Relaxed structures: Fm-3m Co2FeAl(100) on I-42d CuAlTe2(001)

5 cells of Co2FeAl(100) on 2 of CuAlTe2(001), with [031] along [110]; the film is strained by −4.6% and −4.6% in the plane and +5.1% along its normal. The learned potential PET-MAD placed the film on the substrate, for up to three pairs of terminations. DFT then relaxed up to 6 Å on each side of the interface, with the rest of the substrate held and the rest of the film rigid, and the same atoms of each slab alone.

The interface (39 Al, 50 Co, 14 Cu, 25 Fe and 28 Te atoms), relaxed in r2SCAN+rVV10:
156
Lattice="6.0173 6.0173 0 -6.0173 6.0173 0 0 0 50.4" pbc="T T F"
Te -1.604 4.869 7.571
Te 4.414 4.869 7.571
Cu -2.387 3.642 9.568
Cu 3.63 3.642 9.568
Al -0.543 5.573 9.663
Al 5.474 5.573 9.663
Te -1.598 1.603 10.932
Te -4.499 4.511 10.89
Te 1.518 4.511 10.89
Te -1.598 7.62 10.932
Al 0.026 3.001 12.437
Cu -3.025 6.016 12.389
Cu 2.993 6.016 12.389
Al 0.026 9.018 12.437
Te -1.504 4.566 13.918
Te 4.513 4.566 13.918
Te -4.513 7.468 13.918
Te 1.504 7.468 13.918
Cu 0 0 15.413
Al -3.009 3.009 15.413
Al 3.009 3.009 15.413
Cu 0 6.017 15.413
Te -1.451 1.504 16.909
Te 1.451 4.513 16.909
Te -1.451 7.522 16.909
Te 1.451 10.53 16.909
Cu 0 3.009 18.403
Al -3.009 6.017 18.403
Al 3.009 6.017 18.403
Cu 0 9.026 18.403
Te 1.504 1.558 19.899
Te -1.504 4.459 19.899
Te 1.504 7.575 19.899
Te -1.504 10.477 19.899
Al 0 0 21.394
Cu -3.009 3.009 21.394
Cu 3.009 3.009 21.394
Al 0 6.017 21.394
Te -4.459 4.513 22.889
Te 1.558 4.513 22.889
Te -1.558 7.522 22.889
Te 4.459 7.522 22.889
Al -0.011 3.063 24.399
Cu -3.055 6.012 24.367
Cu 2.968 6.008 24.375
Al -0.012 9.086 24.405
Te -1.571 4.58 25.88
Te 4.459 4.586 25.898
Te -4.49 7.507 25.878
Te 1.533 7.517 25.869
Al -2.36 2.461 27.422
Al -2.375 8.498 27.438
Cu -0.264 0.867 27.666
Cu -0.271 6.881 27.655
Te 1.209 4.453 27.881
Te 1.264 10.458 27.967
Co 0.495 2.604 29.443
Co -0.729 5.132 29.447
Co -4.223 6.424 29.434
Co 1.907 6.383 29.388
Co -1.85 7.396 29.435
Co -0.847 11.111 29.361
Co -2.908 3.823 29.494
Co 3.032 3.888 29.481
Co 4.178 7.396 29.451
Co 0.46 8.563 29.469
Fe 1.144 10.487 30.907
Al -0.049 0.836 30.983
Fe -1.211 3.261 30.974
Al 1.153 4.476 30.952
Al -2.48 5.679 31.007
Fe 3.548 5.678 31.04
Fe -0.044 6.854 30.984
Fe -3.676 8.105 30.967
Al 2.357 8.103 30.984
Al -1.251 9.266 31.001
Co 0.559 2.668 32.484
Co -3.064 3.868 32.464
Co 2.95 3.863 32.488
Co -0.645 5.069 32.484
Co -4.273 6.269 32.472
Co 1.756 6.273 32.481
Co -1.861 7.473 32.48
Co 4.166 7.483 32.482
Co 0.556 8.683 32.468
Co -0.646 11.081 32.478
Fe -0.05 0.861 33.968
Al -1.258 3.266 33.972
Fe 1.152 4.468 33.972
Fe -2.459 5.669 33.965
Al 3.564 5.673 33.976
Al -0.054 6.879 33.971
Al -3.66 8.072 33.975
Fe 2.356 8.081 33.968
Fe -1.255 9.28 33.969
Al 1.155 10.484 33.969
Co 0.551 2.663 35.466
Co -3.06 3.866 35.466
Co 2.958 3.867 35.466
Co -0.653 5.07 35.466
Co -4.263 6.273 35.466
Co 1.754 6.273 35.466
Co -1.856 7.477 35.466
Co 4.161 7.477 35.466
Co 0.551 8.68 35.466
Co -0.653 11.087 35.466
Al -0.051 0.858 36.949
Fe -1.255 3.265 36.949
Al 1.152 4.468 36.949
Al -2.458 5.672 36.949
Fe 3.559 5.672 36.949
Fe -0.051 6.875 36.949
Fe -3.662 8.079 36.949
Al 2.356 8.079 36.949
Al -1.255 9.282 36.949
Fe 1.152 10.486 36.949
Co 0.551 2.663 38.432
Co -3.06 3.866 38.432
Co 2.958 3.867 38.432
Co -0.653 5.07 38.432
Co -4.263 6.273 38.432
Co 1.754 6.273 38.432
Co -1.856 7.477 38.432
Co 4.161 7.477 38.432
Co 0.551 8.68 38.432
Co -0.653 11.087 38.432
Fe -0.051 0.858 39.915
Al -1.255 3.265 39.915
Fe 1.152 4.468 39.915
Fe -2.458 5.672 39.915
Al 3.559 5.672 39.915
Al -0.051 6.875 39.915
Al -3.662 8.079 39.915
Fe 2.356 8.079 39.915
Fe -1.255 9.282 39.915
Al 1.152 10.486 39.915
Co 0.551 2.663 41.398
Co -3.06 3.866 41.398
Co 2.958 3.867 41.398
Co -0.653 5.07 41.398
Co -4.263 6.273 41.398
Co 1.754 6.273 41.398
Co -1.856 7.477 41.398
Co 4.161 7.477 41.398
Co 0.551 8.68 41.398
Co -0.653 11.087 41.398
Al -0.051 0.858 42.881
Fe -1.255 3.265 42.881
Al 1.152 4.468 42.881
Al -2.458 5.672 42.881
Fe 3.559 5.672 42.881
Fe -0.051 6.875 42.881
Fe -3.662 8.079 42.881
Al 2.356 8.079 42.881
Al -1.255 9.282 42.881
Fe 1.152 10.486 42.881

The strained slab of Fm-3m Co2FeAl(100) alone (25 Al, 50 Co and 25 Fe atoms), relaxed in r2SCAN+rVV10:
100
Lattice="6.0173 6.0173 0 -6.0173 6.0173 0 0 0 26.88" pbc="T T F"
Co 0.539 2.655 6.606
Co -3.072 3.858 6.606
Co 2.946 3.858 6.606
Co -0.665 5.062 6.606
Co -4.275 6.265 6.606
Co 1.742 6.265 6.606
Co -1.868 7.468 6.606
Co 4.149 7.468 6.606
Co 0.539 8.672 6.606
Co -0.665 11.079 6.606
Al -0.063 0.849 8.201
Al 1.141 4.46 8.201
Al -2.47 5.663 8.201
Al 2.344 8.07 8.201
Al -1.266 9.274 8.201
Fe -1.266 3.256 8.253
Fe 3.547 5.663 8.253
Fe -0.063 6.867 8.253
Fe -3.673 8.07 8.253
Fe 1.141 10.477 8.253
Co 0.539 2.655 9.709
Co -3.071 3.858 9.709
Co 2.946 3.858 9.709
Co -0.665 5.061 9.709
Co -4.275 6.265 9.709
Co 1.742 6.265 9.709
Co -1.868 7.468 9.709
Co 4.149 7.468 9.709
Co 0.539 8.672 9.709
Co -0.665 11.079 9.709
Fe -0.063 0.849 11.211
Al -1.266 3.256 11.215
Fe 1.141 4.46 11.211
Fe -2.47 5.663 11.211
Al 3.548 5.663 11.215
Al -0.063 6.867 11.215
Al -3.673 8.07 11.215
Fe 2.344 8.07 11.211
Fe -1.266 9.274 11.211
Al 1.141 10.477 11.215
Co 0.539 2.655 12.699
Co -3.071 3.858 12.699
Co 2.946 3.858 12.699
Co -0.665 5.061 12.699
Co -4.275 6.265 12.699
Co 1.742 6.265 12.699
Co -1.868 7.468 12.699
Co 4.149 7.468 12.699
Co 0.539 8.672 12.699
Co -0.665 11.079 12.699
Al -0.063 0.849 14.181
Fe -1.266 3.256 14.181
Al 1.141 4.46 14.181
Al -2.47 5.663 14.181
Fe 3.548 5.663 14.181
Fe -0.063 6.867 14.181
Fe -3.673 8.07 14.181
Al 2.344 8.07 14.181
Al -1.266 9.274 14.181
Fe 1.141 10.477 14.181
Co 0.539 2.655 15.664
Co -3.071 3.858 15.664
Co 2.946 3.858 15.664
Co -0.665 5.061 15.664
Co -4.275 6.265 15.664
Co 1.742 6.265 15.664
Co -1.868 7.468 15.664
Co 4.149 7.468 15.664
Co 0.539 8.672 15.664
Co -0.665 11.079 15.664
Fe -0.063 0.849 17.147
Al -1.266 3.256 17.147
Fe 1.141 4.46 17.147
Fe -2.47 5.663 17.147
Al 3.548 5.663 17.147
Al -0.063 6.867 17.147
Al -3.673 8.07 17.147
Fe 2.344 8.07 17.147
Fe -1.266 9.274 17.147
Al 1.141 10.477 17.147
Co 0.539 2.655 18.63
Co -3.071 3.858 18.63
Co 2.946 3.858 18.63
Co -0.665 5.061 18.63
Co -4.275 6.265 18.63
Co 1.742 6.265 18.63
Co -1.868 7.468 18.63
Co 4.149 7.468 18.63
Co 0.539 8.672 18.63
Co -0.665 11.079 18.63
Al -0.063 0.849 20.113
Fe -1.266 3.256 20.113
Al 1.141 4.46 20.113
Al -2.47 5.663 20.113
Fe 3.548 5.663 20.113
Fe -0.063 6.867 20.113
Fe -3.673 8.07 20.113
Al 2.344 8.07 20.113
Al -1.266 9.274 20.113
Fe 1.141 10.477 20.113

The interface (39 Al, 50 Co, 14 Cu, 25 Fe and 28 Te atoms), relaxed in r2SCAN+rVV10:
156
Lattice="6.0173 6.0173 0 -6.0173 6.0173 0 0 0 50.4" pbc="T T F"
Te -1.604 4.869 7.438
Te 4.414 4.869 7.438
Cu -2.387 3.642 9.436
Cu 3.63 3.642 9.436
Al -0.543 5.573 9.53
Al 5.474 5.573 9.53
Te -1.598 1.603 10.799
Te -4.499 4.511 10.757
Te 1.518 4.511 10.757
Te -1.598 7.62 10.799
Al 0.026 3.001 12.304
Cu -3.025 6.016 12.256
Cu 2.993 6.016 12.256
Al 0.026 9.018 12.304
Te -1.504 4.566 13.786
Te 4.513 4.566 13.786
Te -4.513 7.468 13.786
Te 1.504 7.468 13.786
Cu 0 0 15.281
Al -3.009 3.009 15.281
Al 3.009 3.009 15.281
Cu 0 6.017 15.281
Te -1.451 1.504 16.776
Te 1.451 4.513 16.776
Te -1.451 7.522 16.776
Te 1.451 10.53 16.776
Cu 0 3.009 18.271
Al -3.009 6.017 18.271
Al 3.009 6.017 18.271
Cu 0 9.026 18.271
Te 1.504 1.558 19.766
Te -1.504 4.459 19.766
Te 1.504 7.575 19.766
Te -1.504 10.477 19.766
Al 0 0 21.261
Cu -3.009 3.009 21.261
Cu 3.009 3.009 21.261
Al 0 6.017 21.261
Te -4.459 4.513 22.756
Te 1.558 4.513 22.756
Te -1.558 7.522 22.756
Te 4.459 7.522 22.756
Al 0.001 3.052 24.242
Cu -3.096 6.056 24.228
Cu 2.936 6.036 24.262
Al 0.002 9.067 24.256
Te 4.431 4.51 25.702
Te -1.519 4.631 25.655
Te 1.497 1.505 25.79
Te 1.559 7.568 25.809
Al -2.406 2.743 27.296
Al -2.313 8.443 27.257
Te 1.272 4.546 27.713
Te 1.267 10.607 27.711
Cu -0.234 1.035 27.775
Cu -0.193 6.992 27.771
Al 3.055 3.927 29.637
Al -0.689 5.197 29.61
Al -4.173 6.428 29.635
Fe -1.8 7.621 29.609
Al 4.198 7.576 29.563
Al 0.564 8.739 29.6
Fe 0.588 2.813 29.705
Fe -3.042 3.926 29.653
Fe 1.768 6.31 29.708
Fe -0.562 11.226 29.693
Co -0.003 0.971 31.118
Co -1.221 3.37 31.119
Co -2.424 5.784 31.125
Co 3.603 5.777 31.104
Co -0.013 6.961 31.148
Co 2.391 8.171 31.102
Co -1.192 9.387 31.127
Co 1.181 4.57 31.169
Co -3.62 8.193 31.151
Co 1.188 10.595 31.16
Al -3.022 3.966 32.644
Fe 4.2 7.582 32.644
Fe 0.595 8.781 32.649
Al 0.585 2.765 32.658
Fe 3.001 3.97 32.655
Fe -0.619 5.175 32.654
Fe -4.22 6.376 32.654
Al 1.8 6.377 32.655
Al -1.815 7.581 32.654
Al -0.611 11.198 32.651
Co -0.012 0.962 34.144
Co -1.219 3.367 34.139
Co -2.421 5.773 34.137
Co 3.603 5.775 34.139
Co -0.01 6.977 34.142
Co -3.619 8.185 34.141
Co 2.397 8.181 34.139
Co -1.209 9.387 34.137
Co 1.193 4.571 34.152
Co 1.194 10.588 34.151
Fe 0.591 2.766 35.638
Fe -3.019 3.97 35.638
Al 2.998 3.97 35.638
Al -0.612 5.173 35.638
Al -4.223 6.377 35.638
Fe 1.795 6.377 35.638
Fe -1.816 7.58 35.638
Al 4.202 7.58 35.638
Al 0.591 8.784 35.638
Fe -0.612 11.19 35.638
Co -0.011 0.961 37.121
Co -1.214 3.368 37.121
Co 1.193 4.571 37.121
Co -2.417 5.775 37.121
Co 3.6 5.775 37.121
Co -0.01 6.978 37.121
Co -3.621 8.182 37.121
Co 2.396 8.182 37.121
Co -1.214 9.385 37.121
Co 1.193 10.589 37.121
Al 0.591 2.766 38.604
Al -3.019 3.97 38.604
Fe 2.998 3.97 38.604
Fe -0.612 5.173 38.604
Fe -4.223 6.377 38.604
Al 1.795 6.377 38.604
Al -1.816 7.58 38.604
Fe 4.202 7.58 38.604
Fe 0.591 8.784 38.604
Al -0.612 11.19 38.604
Co -0.011 0.961 40.087
Co -1.214 3.368 40.087
Co 1.193 4.571 40.087
Co -2.417 5.775 40.087
Co 3.6 5.775 40.087
Co -0.01 6.978 40.087
Co -3.621 8.182 40.087
Co 2.396 8.182 40.087
Co -1.214 9.385 40.087
Co 1.193 10.589 40.087
Fe 0.591 2.766 41.57
Fe -3.019 3.97 41.57
Al 2.998 3.97 41.57
Al -0.612 5.173 41.57
Al -4.223 6.377 41.57
Fe 1.795 6.377 41.57
Fe -1.816 7.58 41.57
Al 4.202 7.58 41.57
Al 0.591 8.784 41.57
Fe -0.612 11.19 41.57
Co -0.011 0.961 43.052
Co -1.214 3.368 43.052
Co 1.193 4.571 43.052
Co -2.417 5.775 43.052
Co 3.6 5.775 43.052
Co -0.01 6.978 43.052
Co -3.621 8.182 43.052
Co 2.396 8.182 43.052
Co -1.214 9.385 43.052
Co 1.193 10.589 43.052

The strained slab of Fm-3m Co2FeAl(100) alone (25 Al, 50 Co and 25 Fe atoms), relaxed in r2SCAN+rVV10:
100
Lattice="6.0173 6.0173 0 -6.0173 6.0173 0 0 0 26.88" pbc="T T F"
Al 2.997 3.962 6.657
Al -0.613 5.166 6.657
Al -4.224 6.369 6.657
Al 4.2 7.573 6.657
Al 0.59 8.776 6.657
Fe 0.59 2.759 6.798
Fe -3.02 3.962 6.798
Fe 1.794 6.369 6.798
Fe -1.817 7.572 6.798
Fe -0.613 11.183 6.798
Co -0.012 0.953 8.182
Co -1.215 3.361 8.181
Co 1.191 4.564 8.182
Co -2.419 5.767 8.182
Co 3.599 5.768 8.181
Co -0.011 6.971 8.181
Co -3.622 8.175 8.181
Co 2.395 8.174 8.182
Co -1.216 9.377 8.182
Co 1.192 10.582 8.181
Al 0.59 2.759 9.722
Al -3.02 3.962 9.722
Fe 2.997 3.962 9.719
Fe -0.613 5.166 9.719
Fe -4.224 6.369 9.719
Al 1.794 6.369 9.722
Al -1.817 7.573 9.722
Fe 4.2 7.573 9.719
Fe 0.59 8.776 9.719
Al -0.613 11.183 9.722
Co -0.012 0.954 11.2
Co -1.215 3.361 11.2
Co 1.192 4.564 11.2
Co -2.419 5.768 11.2
Co 3.599 5.767 11.2
Co -0.012 6.971 11.2
Co -3.622 8.174 11.2
Co 2.395 8.175 11.2
Co -1.215 9.378 11.2
Co 1.192 10.581 11.2
Fe 0.59 2.759 12.699
Fe -3.02 3.962 12.699
Al 2.997 3.962 12.699
Al -0.613 5.166 12.699
Al -4.224 6.369 12.699
Fe 1.794 6.369 12.699
Fe -1.817 7.573 12.699
Al 4.201 7.573 12.699
Al 0.59 8.776 12.699
Fe -0.613 11.183 12.699
Co -0.012 0.954 14.181
Co -1.215 3.361 14.181
Co 1.192 4.564 14.181
Co -2.418 5.768 14.181
Co 3.599 5.768 14.181
Co -0.011 6.971 14.181
Co -3.622 8.175 14.181
Co 2.395 8.175 14.181
Co -1.215 9.378 14.181
Co 1.192 10.581 14.181
Al 0.59 2.759 15.664
Al -3.02 3.962 15.664
Fe 2.997 3.962 15.664
Fe -0.613 5.166 15.664
Fe -4.224 6.369 15.664
Al 1.794 6.369 15.664
Al -1.817 7.573 15.664
Fe 4.201 7.573 15.664
Fe 0.59 8.776 15.664
Al -0.613 11.183 15.664
Co -0.012 0.954 17.147
Co -1.215 3.361 17.147
Co 1.192 4.564 17.147
Co -2.418 5.768 17.147
Co 3.599 5.768 17.147
Co -0.011 6.971 17.147
Co -3.622 8.175 17.147
Co 2.395 8.175 17.147
Co -1.215 9.378 17.147
Co 1.192 10.581 17.147
Fe 0.59 2.759 18.63
Fe -3.02 3.962 18.63
Al 2.997 3.962 18.63
Al -0.613 5.166 18.63
Al -4.224 6.369 18.63
Fe 1.794 6.369 18.63
Fe -1.817 7.573 18.63
Al 4.201 7.573 18.63
Al 0.59 8.776 18.63
Fe -0.613 11.183 18.63
Co -0.012 0.954 20.113
Co -1.215 3.361 20.113
Co 1.192 4.564 20.113
Co -2.418 5.768 20.113
Co 3.599 5.768 20.113
Co -0.011 6.971 20.113
Co -3.622 8.175 20.113
Co 2.395 8.175 20.113
Co -1.215 9.378 20.113
Co 1.192 10.581 20.113
